Relaxed structures: F-43m BP(100) on P63/mmc BaAgP(10-10)

4 cells of BP(100) on 1 of BaAgP(10-10), with [010] along [1-210]; the film is strained by −0.9% and −2.1% in the plane and +0.9% along its normal. The learned potential PET-MAD placed the film on the substrate, for up to three pairs of terminations. DFT then relaxed up to 6 Å on each side of the interface, with the rest of the substrate held and the rest of the film rigid, and the same atoms of each slab alone.

The interface (12 Ag, 40 B, 12 Ba and 52 P atoms), relaxed in r2SCAN+rVV10:
116
Lattice="4.4837 0 0 0 8.8647 0 0 0 61.44" pbc="T T F"
Ag 2.243 6.646 6.916
P 0.002 6.645 7.881
Ba 2.246 0.033 9.196
Ba 2.241 4.402 9.198
P 0 2.22 10.421
Ag 4.482 6.648 10.455
P 2.24 6.653 11.725
Ag 2.246 2.215 11.773
Ba 0 0 13.051
Ba 0 4.432 13.051
P 2.242 2.216 14.345
Ag 2.242 6.649 14.345
Ag 0 2.216 15.64
P 0 6.649 15.64
Ba 2.242 0 16.934
Ba 2.242 4.432 16.934
P 0 2.216 18.228
Ag 0 6.649 18.228
Ag 2.242 2.216 19.523
P 2.242 6.649 19.523
Ba 0 0 20.817
Ba 0 4.432 20.817
P 2.242 2.216 22.111
Ag 2.242 6.649 22.111
Ag 0 2.216 23.406
P 0 6.649 23.406
Ba 2.242 0 24.7
Ba 2.242 4.432 24.7
Ag 4.462 6.691 25.954
P 4.461 2.255 26.064
P 2.204 6.699 27.24
Ag 2.187 2.181 27.311
Ba 4.418 4.66 28.577
Ba 4.381 8.763 28.675
P 2.465 2.232 29.861
P 1.73 0.571 31.122
Ag 0.062 3.043 31.236
P 1.721 5.049 31.367
B 3.009 4.125 32.556
B 2.59 0.132 32.773
B 1.203 1.411 32.808
B 1.008 6.077 32.779
P 2.001 2.916 33.714
P 4.115 5.202 33.722
P 1.872 7.472 33.735
P 4.141 0.76 33.758
B 0.813 4.05 34.846
B 3.102 1.905 34.941
B 3.03 6.327 34.889
B 0.712 8.472 34.931
P 1.907 0.76 36.02
P 1.906 5.191 36.005
P 4.184 2.993 36.064
P 4.133 7.391 36.079
B 0.808 1.868 37.187
B 3.037 4.098 37.176
B 0.79 6.284 37.184
B 3.016 8.52 37.187
P 4.154 0.76 38.323
P 1.913 2.976 38.323
P 4.154 5.192 38.323
P 1.913 7.409 38.323
B 3.033 1.868 39.465
B 0.791 4.084 39.465
B 3.033 6.301 39.465
B 0.791 8.517 39.465
P 1.913 0.76 40.606
P 4.154 2.976 40.606
P 1.913 5.192 40.606
P 4.154 7.409 40.606
B 0.791 1.868 41.748
B 3.033 4.084 41.748
B 0.791 6.301 41.748
B 3.033 8.517 41.748
P 4.154 0.76 42.89
P 1.913 2.976 42.89
P 4.154 5.192 42.89
P 1.913 7.409 42.89
B 3.033 1.868 44.032
B 0.791 4.084 44.032
B 3.033 6.301 44.032
B 0.791 8.517 44.032
P 1.913 0.76 45.174
P 4.154 2.976 45.174
P 1.913 5.192 45.174
P 4.154 7.409 45.174
B 0.791 1.868 46.316
B 3.033 4.084 46.316
B 0.791 6.301 46.316
B 3.033 8.517 46.316
P 4.154 0.76 47.458
P 1.913 2.976 47.458
P 4.154 5.192 47.458
P 1.913 7.409 47.458
B 3.033 1.868 48.599
B 0.791 4.084 48.599
B 3.033 6.301 48.599
B 0.791 8.517 48.599
P 1.912 0.761 49.717
P 1.912 5.193 49.717
P 4.154 2.977 49.761
P 4.154 7.41 49.761
B 0.824 1.837 50.877
B 3.001 4.116 50.879
B 0.824 6.269 50.877
B 3.001 8.548 50.879
P 4.154 0.763 52.037
P 1.911 2.976 52.047
P 4.154 5.196 52.037
P 1.911 7.408 52.047
B 3.372 2.206 53.032
B 0.452 3.751 53.031
B 3.372 6.639 53.032
B 0.452 8.183 53.031
P 4.137 2.996 54.522
P 4.137 7.428 54.522

The strained slab of F-43m BP(100) alone (40 B and 40 P atoms), relaxed in r2SCAN+rVV10:
80
Lattice="4.4837 0 0 0 8.8647 0 0 0 38.4" pbc="T T F"
P 1.48 0.411 7.622
P 1.48 4.843 7.623
B 2.627 0.007 9.025
B 1.065 1.552 9.023
B 2.627 4.44 9.025
B 1.066 5.984 9.024
P 4.055 0.836 10.038
P 1.904 2.959 10.048
P 4.055 5.268 10.038
P 1.904 7.392 10.048
B 3.031 1.946 11.247
B 0.718 4.095 11.159
B 3.031 6.379 11.246
B 0.718 8.528 11.159
P 1.866 0.797 12.32
P 1.867 5.229 12.32
P 4.124 3.029 12.38
P 4.124 7.461 12.38
B 0.761 1.904 13.489
B 2.986 4.136 13.489
B 0.761 6.337 13.489
B 2.986 8.568 13.489
P 4.114 0.803 14.629
P 1.872 3.019 14.629
P 4.114 5.235 14.629
P 1.872 7.452 14.629
B 2.993 1.911 15.771
B 0.751 4.127 15.771
B 2.993 6.343 15.771
B 0.751 8.56 15.771
P 1.872 0.803 16.913
P 4.114 3.019 16.913
P 1.872 5.235 16.913
P 4.114 7.452 16.913
B 0.751 1.911 18.055
B 2.993 4.127 18.055
B 0.751 6.343 18.055
B 2.993 8.56 18.055
P 4.114 0.803 19.197
P 1.872 3.019 19.197
P 4.114 5.235 19.197
P 1.872 7.452 19.197
B 2.993 1.911 20.339
B 0.751 4.127 20.339
B 2.993 6.343 20.339
B 0.751 8.56 20.339
P 1.872 0.803 21.481
P 4.114 3.019 21.481
P 1.872 5.235 21.481
P 4.114 7.452 21.481
B 0.751 1.911 22.622
B 2.993 4.127 22.622
B 0.751 6.343 22.622
B 2.993 8.56 22.622
P 4.114 0.803 23.764
P 1.872 3.019 23.764
P 4.114 5.235 23.764
P 1.872 7.452 23.764
B 2.993 1.911 24.906
B 0.751 4.127 24.906
B 2.993 6.343 24.906
B 0.751 8.56 24.906
P 1.872 0.804 26.024
P 1.872 5.236 26.024
P 4.114 3.02 26.068
P 4.114 7.453 26.068
B 0.784 1.88 27.184
B 2.961 4.159 27.186
B 0.784 6.312 27.184
B 2.961 8.591 27.186
P 4.114 0.806 28.344
P 4.114 5.239 28.344
P 1.871 3.019 28.354
P 1.871 7.451 28.354
B 3.332 2.249 29.339
B 0.412 3.794 29.337
B 3.332 6.681 29.339
B 0.412 8.226 29.337
P 4.097 3.039 30.829
P 4.097 7.471 30.829

The interface (12 Ag, 40 B, 12 Ba and 52 P atoms), relaxed in r2SCAN+rVV10:
116
Lattice="4.4837 0 0 0 8.8647 0 0 0 60.48" pbc="T T F"
Ag 2.243 6.646 7.022
P 0.002 6.645 7.987
Ba 2.246 0.033 9.302
Ba 2.241 4.402 9.304
P 0 2.22 10.527
Ag 4.482 6.648 10.561
P 2.24 6.653 11.83
Ag 2.246 2.215 11.879
Ba 0 0 13.157
Ba 0 4.432 13.157
P 2.242 2.216 14.451
Ag 2.242 6.649 14.451
Ag 0 2.216 15.745
P 0 6.649 15.745
Ba 2.242 0 17.04
Ba 2.242 4.432 17.04
P 0 2.216 18.334
Ag 0 6.649 18.334
Ag 2.242 2.216 19.628
P 2.242 6.649 19.628
Ba 0 0 20.923
Ba 0 4.432 20.923
P 2.242 2.216 22.217
Ag 2.242 6.649 22.217
Ag 0 2.216 23.511
P 0 6.649 23.511
Ba 2.242 0 24.806
Ba 2.242 4.432 24.806
P 4.461 2.217 26.109
Ag 0.014 6.629 26.108
Ag 2.231 2.358 27.247
P 2.267 6.68 27.378
Ba 0.254 8.831 28.688
Ba 4.391 4.903 29.101
P 2.135 2.593 29.715
Ag 3.015 0.777 31.136
B 1.53 2.81 31.458
B 0.502 7.216 31.456
P 0.204 1.79 32.534
P 1.957 8.041 32.519
P 2.417 4.049 32.686
P 4.302 5.867 32.685
B 1.104 0.513 33.694
B 3.461 2.777 33.734
B 3.227 7.118 33.741
B 1.114 4.946 33.815
P 2.277 1.61 34.834
P 4.417 8.28 34.835
P 0.025 3.832 34.953
P 2.194 6.059 34.963
B 3.349 0.517 36.024
B 1.147 2.704 36.03
B 1.068 7.19 36.034
B 3.352 4.944 36.066
P 4.482 1.613 37.17
P 2.237 3.828 37.188
P 4.464 6.065 37.19
P 2.219 8.283 37.17
B 1.109 0.515 38.32
B 3.35 2.731 38.32
B 1.109 4.947 38.32
B 3.35 7.163 38.32
P 2.229 1.623 39.462
P 4.471 3.839 39.462
P 2.229 6.055 39.462
P 4.471 8.272 39.462
B 3.35 0.515 40.603
B 1.109 2.731 40.603
B 3.35 4.947 40.603
B 1.109 7.163 40.603
P 4.471 1.623 41.745
P 2.229 3.839 41.745
P 4.471 6.055 41.745
P 2.229 8.272 41.745
B 1.109 0.515 42.887
B 3.35 2.731 42.887
B 1.109 4.947 42.887
B 3.35 7.163 42.887
P 2.229 1.623 44.029
P 4.471 3.839 44.029
P 2.229 6.055 44.029
P 4.471 8.272 44.029
B 3.35 0.515 45.171
B 1.109 2.731 45.171
B 3.35 4.947 45.171
B 1.109 7.163 45.171
P 4.471 1.623 46.313
P 2.229 3.839 46.313
P 4.471 6.055 46.313
P 2.229 8.272 46.313
B 1.109 0.515 47.455
B 3.35 2.731 47.455
B 1.109 4.947 47.455
B 3.35 7.163 47.455
P 2.229 1.623 48.597
P 4.471 3.839 48.597
P 2.229 6.055 48.597
P 4.471 8.272 48.597
B 3.352 0.515 49.734
B 1.109 2.732 49.738
B 3.352 4.948 49.734
B 1.109 7.164 49.738
P 4.473 1.624 50.87
P 2.229 3.841 50.871
P 4.473 6.056 50.87
P 2.229 8.273 50.871
B 1.108 0.516 52.024
B 3.353 2.733 52.023
B 1.108 4.948 52.024
B 3.353 7.165 52.023
P 2.117 1.736 53.22
P 0.104 3.722 53.228
P 2.117 6.169 53.22
P 0.104 8.155 53.228
B 3.35 0.512 53.514
B 3.35 4.945 53.514

The strained slab of F-43m BP(100) alone (40 B and 40 P atoms), relaxed in r2SCAN+rVV10:
80
Lattice="4.4837 0 0 0 8.8647 0 0 0 34.56" pbc="T T F"
B 1.096 2.845 6.729
B 1.096 7.277 6.729
P 4.34 1.619 6.907
P 2.336 4.071 6.908
P 4.34 6.051 6.907
P 2.336 8.504 6.908
B 1.097 0.63 8.152
B 3.34 2.846 8.153
B 1.097 5.063 8.152
B 3.339 7.279 8.153
P 2.22 1.737 9.29
P 4.459 3.955 9.29
P 2.22 6.169 9.291
P 4.46 8.387 9.29
B 3.339 0.629 10.434
B 1.098 2.846 10.432
B 3.34 5.062 10.435
B 1.098 7.278 10.432
P 4.46 1.737 11.572
P 2.219 3.954 11.572
P 4.46 6.17 11.572
P 2.219 8.386 11.572
B 1.097 0.629 12.713
B 3.339 2.845 12.713
B 1.097 5.061 12.713
B 3.339 7.278 12.713
P 2.219 1.737 13.855
P 4.46 3.953 13.855
P 2.219 6.17 13.855
P 4.46 8.386 13.855
B 3.339 0.629 14.997
B 1.097 2.845 14.997
B 3.339 5.061 14.997
B 1.097 7.278 14.997
P 4.46 1.737 16.138
P 2.219 3.953 16.138
P 4.46 6.17 16.138
P 2.219 8.386 16.138
B 1.097 0.629 17.28
B 3.339 2.845 17.28
B 1.097 5.061 17.28
B 3.339 7.278 17.28
P 2.219 1.737 18.422
P 4.46 3.953 18.422
P 2.219 6.17 18.422
P 4.46 8.386 18.422
B 3.339 0.629 19.564
B 1.097 2.845 19.564
B 3.339 5.061 19.564
B 1.097 7.278 19.564
P 4.46 1.737 20.706
P 2.219 3.953 20.706
P 4.46 6.17 20.706
P 2.219 8.386 20.706
B 1.097 0.629 21.848
B 3.339 2.845 21.848
B 1.097 5.061 21.848
B 3.339 7.278 21.848
P 2.219 1.737 22.989
P 4.46 3.953 22.989
P 2.219 6.17 22.989
P 4.46 8.386 22.989
B 3.341 0.629 24.127
B 1.098 2.846 24.131
B 3.341 5.062 24.127
B 1.098 7.278 24.131
P 4.462 1.738 25.263
P 2.219 3.955 25.264
P 4.462 6.17 25.263
P 2.219 8.387 25.264
B 1.097 0.63 26.417
B 3.342 2.847 26.416
B 1.097 5.062 26.417
B 3.342 7.279 26.416
P 2.106 1.851 27.613
P 0.093 3.837 27.62
P 2.106 6.283 27.613
P 0.093 8.269 27.62
B 3.339 0.626 27.907
B 3.339 5.059 27.907
